Relaxed structures: I41/a SrWO4(001) on I41/amd TiO2(112)

1 cell of SrWO4(001) on 1 of TiO2(112), with [010] along [1-10]; the film is strained by +1.0% and −1.0% in the plane and −0.5% along its normal. The learned potential PET-MAD placed the film on the substrate, for up to three pairs of terminations. DFT then relaxed up to 6 Å on each side of the interface, with the rest of the substrate held and the rest of the film rigid, and the same atoms of each slab alone.

The interface (60 O, 7 Sr, 16 Ti and 7 W atoms), relaxed in r2SCAN+rVV10:
90
Lattice="5.3533 0 0 0 5.4594 0 0 0 51.84" pbc="T T F"
O 5.276 2.22 6.589
O 4.09 4.95 6.59
Ti 4.228 1.005 7.576
Ti 5.136 3.733 7.576
O 0.067 0.151 8.569
O 3.947 2.88 8.571
O 2.679 0.786 8.831
O 1.334 3.515 8.833
Ti 2.595 2.453 9.858
Ti 1.419 5.182 9.855
O 1.326 1.464 10.824
O 2.688 4.193 10.825
O 3.99 2.121 11.208
O 0.023 4.851 11.207
Ti 0 1.102 12.17
Ti 4.015 3.832 12.17
O 4.015 0.102 13.143
O 0 2.831 13.143
O 1.338 0.79 13.53
O 2.677 3.52 13.53
Ti 1.338 2.519 14.503
Ti 2.677 5.249 14.503
O 2.677 1.519 15.475
O 1.338 4.249 15.475
O 0 2.208 15.863
O 4.015 4.937 15.863
Ti 4.015 1.207 16.835
Ti 0 3.937 16.835
O 0 0.207 17.808
O 4.015 2.937 17.808
O 2.677 0.895 18.195
O 1.338 3.625 18.195
Ti 2.677 2.625 19.168
Ti 1.338 5.354 19.168
O 1.306 1.631 20.109
O 2.69 4.354 20.134
O 4.001 2.295 20.541
O 0.001 5.022 20.531
Ti 5.342 1.304 21.49
Ti 4.031 4.025 21.506
O 4.104 0.249 22.549
O 5.28 2.982 22.552
O 1.398 1 22.719
O 2.633 3.725 22.787
Ti 2.6 0.113 23.735
Ti 1.379 2.879 23.848
O 2.606 1.72 24.733
O 1.304 4.518 24.719
O 0.035 2.248 25.455
O 3.775 4.77 25.475
W 4.459 3.439 26.435
Sr 1.672 0.642 26.715
O 3.168 2.684 27.414
O 0.267 4.176 27.574
O 0.283 1.462 28.613
O 3.131 5.387 28.629
Sr 1.745 3.395 29.518
W 4.404 0.67 29.625
O 3.61 1.966 30.572
O 5.219 4.84 30.564
O 0.916 1.915 31.501
O 2.566 4.891 31.5
W 1.741 0.672 32.489
Sr 4.418 3.401 32.505
O 2.97 1.494 33.492
O 0.518 5.304 33.496
O 0.519 2.574 34.456
O 2.97 4.222 34.458
Sr 4.419 0.672 35.446
W 1.742 3.401 35.462
O 2.568 2.162 36.453
O 0.917 4.644 36.45
O 5.243 2.161 37.392
O 3.593 4.644 37.392
Sr 1.742 0.672 38.397
W 4.418 3.402 38.381
O 3.195 2.574 39.387
O 0.293 4.224 39.383
O 0.321 1.459 40.38
O 3.165 5.339 40.38
W 4.419 0.67 41.371
Sr 1.743 3.401 41.358
O 3.604 1.938 42.335
O 5.231 4.862 42.335
O 0.873 1.97 43.316
O 2.608 4.826 43.324
W 1.738 0.669 44.232
Sr 4.418 3.398 44.285
O 2.907 1.527 45.235
O 0.56 5.278 45.233

The strained slab of I41/a SrWO4(001) alone (28 O, 7 Sr and 7 W atoms), relaxed in r2SCAN+rVV10:
42
Lattice="5.3533 0 0 0 5.4594 0 0 0 33.6" pbc="T T F"
O 5.247 2.223 7.02
O 3.575 4.582 7.021
Sr 1.734 0.672 7.978
W 4.411 3.402 8.03
O 3.12 2.53 8.951
O 0.348 4.272 8.952
O 0.308 1.486 9.925
O 3.162 5.316 9.926
W 4.412 0.671 10.913
Sr 1.735 3.401 10.907
O 3.617 1.936 11.894
O 5.207 4.867 11.895
O 0.911 1.913 12.859
O 2.561 4.889 12.858
W 1.736 0.671 13.847
Sr 4.413 3.4 13.863
O 2.965 1.492 14.85
O 0.513 5.302 14.854
O 0.514 2.572 15.814
O 2.965 4.221 15.816
Sr 4.414 0.67 16.804
W 1.737 3.4 16.82
O 2.562 2.16 17.811
O 0.912 4.643 17.808
O 5.238 2.16 18.75
O 3.588 4.643 18.75
W 4.413 3.4 19.739
Sr 1.736 0.67 19.755
O 3.19 2.572 20.745
O 0.288 4.222 20.741
O 0.316 1.457 21.737
O 3.16 5.337 21.737
W 4.414 0.669 22.729
Sr 1.737 3.399 22.716
O 3.599 1.936 23.693
O 5.226 4.86 23.692
O 0.867 1.969 24.674
O 2.603 4.824 24.682
W 1.733 0.668 25.59
Sr 4.412 3.397 25.643
O 2.902 1.526 26.593
O 0.555 5.277 26.59
